Relaxed structures: amorphous Ni38Fe37P15Si10

A learned potential made each cell by melting and quenching, and DFT then relaxed it at 0 K.

A cell of the glass, with its volume free (Fe36Ni37P14Si10), relaxed in r2SCAN:
97
Lattice="10.3594 0 0 0 10.3594 0 0 0 10.3594" pbc="T T T"
Si 6.006 1.987 0.01
Ni 3.888 0.755 0.52
Fe 7.472 0.191 0.738
Fe 8.853 6.56 0.731
Fe 8.326 2.541 0.927
Ni 4.291 3.063 0.969
P 9.925 4.381 0.998
Ni 3.287 6.879 0.992
Ni 10.026 0.544 1.127
P 1.681 1.532 1.087
Ni 6.037 6.628 1.106
Fe 6.566 4.22 1.241
Ni 5.346 9.102 1.372
P 0.224 8.189 1.579
Fe 2.1 3.78 1.688
P 4.324 5.063 1.69
Ni 0.874 6.058 1.659
Fe 2.24 9.564 1.969
Fe 8.32 8.635 2.055
Fe 5.754 1.467 2.198
Fe 10.356 2.623 2.629
P 7.661 6.438 2.618
Ni 3.169 1.556 2.671
P 3.905 8.013 2.756
Ni 8.461 0.954 3.032
Fe 8.881 4.617 3.037
Si 7.26 2.961 3.211
Ni 0.086 9.577 3.222
Si 6.697 9.989 3.192
Fe 2.827 5.874 3.314
Fe 5.702 5.492 3.418
Ni 6.184 7.863 3.436
Fe 4.768 3.351 3.471
P 0.843 4.713 3.525
Ni 4.5 9.912 3.666
Fe 0.053 7.091 3.909
Ni 2.418 3.273 4.333
Ni 8.355 9.046 4.408
P 10.137 1.129 4.515
Ni 1.896 0.417 4.574
Ni 6.334 1.389 4.717
Si 3.961 1.396 4.803
Fe 8.03 6.617 4.828
Ni 4.158 7.494 4.798
Ni 8.586 2.598 5.044
Ni 6.819 4.254 5.106
Fe 3.933 5.032 5.271
Si 9.4 4.686 5.401
Ni 1.485 5.339 5.524
Fe 1.871 7.917 5.57
Fe 6.253 9.052 5.647
Fe 10.348 9.491 5.616
Si 5.916 6.32 5.659
Ni 0.499 2.848 5.855
Ni 4.786 3.025 6.034
Ni 3.789 9.696 6.029
Fe 9.951 6.834 6.25
Fe 8.289 0.551 6.397
P 8.493 8.445 6.511
Ni 2.698 1.889 6.698
Si 6.883 2.825 6.847
P 1.832 10.14 6.797
Fe 5.61 0.74 7.001
Fe 3.967 6.764 7.083
Ni 7.986 5.094 7.191
Ni 5.548 4.902 7.44
Ni 0.07 4.756 7.517
Fe 6.75 7.354 7.544
Ni 0.29 1.043 7.642
Fe 2.934 4.522 7.628
P 5.065 8.915 7.632
Fe 1.377 6.652 7.735
Fe 9.047 2.833 7.862
Fe 0.189 8.869 7.931
P 1.26 3.001 7.991
Fe 2.749 8.537 8.109
Fe 7.612 9.424 8.316
Fe 4.71 2.603 8.444
Ni 3.484 0.43 8.464
Fe 9.089 6.921 8.594
Ni 7.333 1.395 8.667
Ni 6.833 3.669 9.114
P 3.018 6.385 9.212
P 9.279 0.577 9.31
Si 6.879 5.854 9.386
Ni 4.978 7.594 9.426
Ni 8.973 4.67 9.479
Fe 5.624 10.095 9.481
Ni 2.593 2.513 9.637
Fe 1.384 10.334 9.689
Fe 1.358 4.836 9.787
Ni 4.654 5.021 9.787
Fe 0.084 2.572 9.919
Ni 1.305 7.737 10.082
Ni 9.407 8.9 10.145
Si 7.163 8.231 10.269
Si 3.38 9.023 10.312

A cell of the glass, with its volume free (Fe38Ni39P16Si10), relaxed in r2SCAN:
103
Lattice="10.5582 0 0 0 10.5582 0 0 0 10.5582" pbc="T T T"
P 5.772 9.9 0.046
Fe 0.593 6.979 0.064
P 7.88 2.004 0.192
Fe 10.092 0.341 0.437
Fe 8.271 5.873 0.462
Ni 0.781 2.478 0.587
P 3.339 6.336 0.689
Ni 6.482 3.82 0.888
Si 1.965 0.281 0.963
Ni 5.624 6.275 0.984
Fe 2.862 8.523 1.019
Ni 4.199 0.447 1.069
P 0.45 4.728 1.199
Si 4.593 2.706 1.271
Fe 8.973 3.714 1.28
Ni 6.723 0.614 1.687
Ni 7.547 7.829 1.793
Ni 2.846 4.365 1.851
Si 8.667 9.82 1.913
Fe 5.198 8.927 2.069
Fe 0.799 9.049 2.074
Ni 8.944 1.561 2.211
Si 9.7 7.396 2.167
Ni 2.642 1.975 2.258
Ni 1.414 6.392 2.29
Ni 3.931 6.678 2.753
Si 6.942 2.631 2.93
Fe 7.298 5.084 2.892
Fe 0.548 0.792 3.004
Fe 0.505 3.298 2.963
Fe 4.952 4.287 3.131
Ni 9.654 5.371 3.075
P 6.048 7.02 3.097
Fe 3.224 10.109 3.108
Ni 4.876 1.621 3.443
P 2.315 7.982 3.575
Ni 7.233 9.542 3.646
Ni 9.749 9.289 3.844
Ni 8.204 7.186 4.148
Ni 8.875 3.142 4.154
Fe 2.553 3.371 4.179
P 5.225 10.066 4.248
Si 8.828 0.741 4.344
Fe 0.296 7.241 4.421
Ni 2.575 5.885 4.63
P 2.568 1.176 4.715
Ni 1.572 9.675 4.871
Fe 0.361 4.853 5.048
Fe 4.051 8.092 5.012
Fe 0.458 2.19 5.095
Fe 6.333 3.438 5.065
Fe 5.715 6.191 5.123
Ni 6.612 0.896 5.199
P 4.196 4.459 5.347
Fe 8.173 5.095 5.381
Ni 8.473 9.376 5.81
Ni 4.268 2.33 5.902
Ni 6.047 9.045 6.116
Ni 3.888 10.45 6.125
P 7.391 7.278 6.235
P 10.543 8.916 6.16
Ni 8.666 1.706 6.373
Ni 1.818 7.538 6.411
Fe 2.135 4.065 6.488
Fe 9.661 6.704 6.457
Fe 3.607 6.098 6.93
Ni 2.227 1.524 7.03
P 7.692 3.58 7.01
Fe 9.928 3.962 7.106
Fe 5.695 4.705 7.183
P 0.06 1.702 7.288
Si 7.454 0.028 7.366
Ni 6.312 1.97 7.453
Si 3.942 8.571 7.473
Fe 1.725 9.789 7.506
Ni 5.782 7.206 7.787
Fe 0.938 5.686 7.91
Fe 7.883 5.738 7.982
Ni 8.151 8.371 8.033
Si 4.271 1.432 8.128
Ni 0.163 8.069 8.219
Fe 9.781 10.302 8.177
Ni 5.553 10.054 8.394
P 3.136 4.153 8.479
Fe 1.136 3.201 8.628
Fe 2.412 7.49 9.027
P 9.421 6.705 9.129
Ni 5.037 3.52 9.235
Ni 7.58 3.589 9.228
Si 1.174 0.94 9.267
Ni 9.558 2.023 9.302
Fe 4.237 5.876 9.274
Ni 3.252 10.263 9.367
P 6.356 5.389 9.642
Fe 9.996 4.54 9.699
Fe 7.896 10.411 9.798
Fe 4.567 8.119 9.9
Fe 6.932 7.909 10.019
Ni 1.069 9.341 10.015
Ni 5.819 1.496 10.063
Fe 3.013 2.272 10.053
Ni 1.984 4.991 10.152
Fe 9.341 8.58 10.489

A cell of the glass, with its volume free (Fe36Ni37P14Si10), relaxed in r2SCAN:
97
Lattice="10.3366 0 0 0 10.3366 0 0 0 10.3366" pbc="T T T"
Fe 3.34 1.087 0.098
Fe 7.75 8.441 0.073
Fe 3.548 3.791 0.317
Ni 6.084 3.754 0.541
P 8.157 4.267 0.53
Ni 5.438 7.546 0.464
Ni 2.969 8.963 0.597
Si 3.032 6.561 0.681
Ni 7.423 0.671 1.015
P 1.128 3.017 0.972
Ni 9.992 8.978 1.246
Ni 7.307 6.105 1.337
Ni 9.261 2.383 1.37
Fe 5.498 9.701 1.398
Ni 0.997 0.783 1.584
Fe 10.003 4.816 1.746
Ni 4.831 5.594 1.682
Ni 1.203 7.146 1.884
Fe 5.266 1.781 2.14
Si 9.178 7.083 2.125
Ni 2.771 2.282 2.244
P 3.557 0.123 2.25
Fe 2.186 4.899 2.351
Ni 7.796 8.969 2.432
Ni 3.699 7.712 2.524
Si 9.352 0.365 2.563
P 4.365 3.764 2.677
Ni 6.517 4.153 2.966
Fe 1.821 9.261 3.055
Fe 7.499 1.805 3.168
Ni 5.972 7.318 3.161
Fe 0.636 3.177 3.312
P 8.779 3.692 3.468
Ni 8.209 5.847 3.814
Ni 0.341 5.896 3.788
Fe 6.009 10.17 3.783
Fe 10.056 8.403 3.893
Ni 3.977 5.704 3.973
Si 2.151 7.13 4.18
Ni 0.682 0.649 4.26
Ni 3.236 0.843 4.283
Ni 3.001 3.475 4.347
Si 7.624 8.057 4.497
Fe 5.228 2.373 4.57
Fe 4.185 8.738 4.631
Fe 8.49 10.203 4.647
Si 6.075 5.644 4.771
Fe 7.337 3.719 5.265
P 7.162 1.402 5.38
Fe 9.351 2.218 5.372
P 1.296 2.623 5.395
Fe 9.803 4.664 5.572
Fe 1.905 5.131 5.724
Fe 1.957 9.033 5.653
Ni 0.199 7.153 5.95
Ni 5.963 7.577 5.888
P 10.128 9.603 5.936
Ni 4.601 4.364 6.03
Ni 3.618 6.744 6.116
P 3.481 0.246 6.331
Fe 6.172 9.971 6.379
Ni 3.25 2.383 6.486
Fe 7.957 6.041 6.507
Ni 8.241 8.484 6.646
Fe 0.993 0.895 6.919
Ni 8.594 0.497 7.122
Fe 4.319 8.734 7.212
Ni 6.498 2.068 7.296
P 6.556 4.244 7.275
Fe 0.926 3.467 7.508
Ni 8.654 3.732 7.473
Si 1.932 7.318 7.502
Ni 5.335 5.956 7.659
Fe 0.036 5.677 7.952
Fe 2.912 4.921 8.068
Fe 0.008 8.883 8.093
Ni 4.56 0.905 8.17
P 9.688 1.964 8.187
P 8.61 7.257 8.444
Fe 6.386 7.976 8.369
Fe 2.434 9.768 8.437
Si 2.787 2.492 8.643
Fe 4.867 3.476 8.622
Fe 6.901 10.294 8.813
Ni 3.699 7.196 8.977
Ni 7.368 5.414 9.098
Ni 1.005 1.531 9.541
Fe 7.755 2.353 9.466
Si 4.699 9.333 9.477
Fe 9.896 3.765 9.633
Fe 9.152 0.234 9.688
Ni 1.306 7.513 9.693
P 5.139 5.541 9.806
Si 5.623 1.611 10.136
P 1.009 9.72 10.139
Fe 1.397 5.085 10.155
Ni 9.479 6.422 10.274

A cell of the glass, with its volume free (Fe38Ni39P16Si10), relaxed in r2SCAN:
103
Lattice="10.5507 0 0 0 10.5507 0 0 0 10.5507" pbc="T T T"
Si 10.255 6.851 0.239
Ni 3.766 2.671 0.281
Fe 6.912 5.122 0.332
Ni 9.931 8.978 0.647
P 2.081 10.207 0.679
Ni 1.468 1.712 0.769
Ni 4.344 10.17 0.765
Fe 9.2 4.858 0.996
Fe 6.951 0.294 1.069
Fe 7.348 2.817 1.189
Ni 1.733 8.126 1.167
Fe 9.375 1.083 1.377
Ni 1.142 5.582 1.385
P 3.244 6.332 1.511
Si 5.274 1.705 1.616
P 0.3 3.425 1.587
Ni 5.573 6.621 1.608
P 5.959 8.81 1.625
Fe 8.137 7.128 1.681
Fe 5.123 4.13 1.781
Fe 2.573 3.819 2.143
Fe 0.342 10.102 2.497
Fe 10.351 7.39 2.598
Fe 8.283 9.513 2.589
Ni 3.961 8.201 2.715
Ni 7.247 5.077 2.77
Ni 2.715 10.464 2.803
Ni 9.017 2.996 3.009
Ni 5.506 10.388 3.108
Si 7.482 1.185 3.232
Fe 0.98 1.91 3.282
Fe 3.692 2.025 3.279
Fe 10.478 4.961 3.531
Si 1.752 8.323 3.457
Fe 6.718 7.867 3.571
Ni 6.059 2.905 3.672
Fe 2.375 5.932 3.679
P 4.102 4.156 3.99
Fe 4.917 6.235 3.997
Fe 8.737 6.636 4.085
Fe 9.669 0.841 4.291
Si 9.675 8.967 4.382
P 3.922 9.789 4.534
P 8.164 4.408 4.59
Fe 2.116 3.366 4.838
Ni 1.296 9.882 5.04
Ni 7.655 10.28 5.105
Ni 0.521 7.374 5.188
Fe 5.56 0.886 5.319
Fe 3.145 7.707 5.274
Ni 3.075 1.089 5.419
Fe 7.799 2.323 5.43
Fe 10.097 3.245 5.36
P 0.983 5.219 5.545
Fe 5.69 8.749 5.509
P 0.917 1.476 5.673
Ni 6.926 5.993 5.733
Ni 8.148 8.129 5.866
Fe 4.62 3.131 6.005
Fe 3.222 5.237 6.094
Fe 9.425 5.428 6.333
P 4.944 6.777 6.287
Fe 10.004 9.749 6.729
P 6.691 4.032 6.766
Ni 3.663 9.58 6.839
Si 1.574 8.554 7.036
P 8.129 0.768 7.085
Ni 1.67 0.309 7.419
Si 4.279 1.095 7.428
Ni 1.124 6.385 7.4
Ni 10.176 1.606 7.492
Fe 0.957 3.854 7.511
Ni 6.154 10.168 7.487
Ni 6.348 2.061 7.564
Ni 8.661 3.377 7.597
Si 8.881 7.168 7.68
Ni 6.428 7.705 7.708
Ni 5.04 5.193 7.87
Ni 3.556 7.316 7.962
Ni 8.285 9.355 8.249
Ni 7.467 5.407 8.318
Fe 3.585 3.085 8.391
P 2.77 5.18 8.383
Ni 10.533 8.138 8.842
P 1.314 2.106 8.943
Si 4.513 9.404 8.924
Fe 9.985 5.263 8.962
Ni 8.065 1.419 9.324
Fe 2.183 9.057 9.285
Fe 3.037 0.783 9.443
Fe 0.184 0.124 9.55
Ni 5.812 3.466 9.607
Si 5.863 6.678 9.602
Fe 5.526 1.093 9.68
P 8.158 3.697 9.672
Fe 1.874 6.611 9.797
Ni 8.218 7.269 9.818
Ni 6.395 8.956 10.019
Ni 10.082 2.79 10.101
Ni 1.734 4.012 10.059
P 8.395 10.01 10.273
Fe 4.105 5.114 10.362
Ni 4.083 7.776 10.521
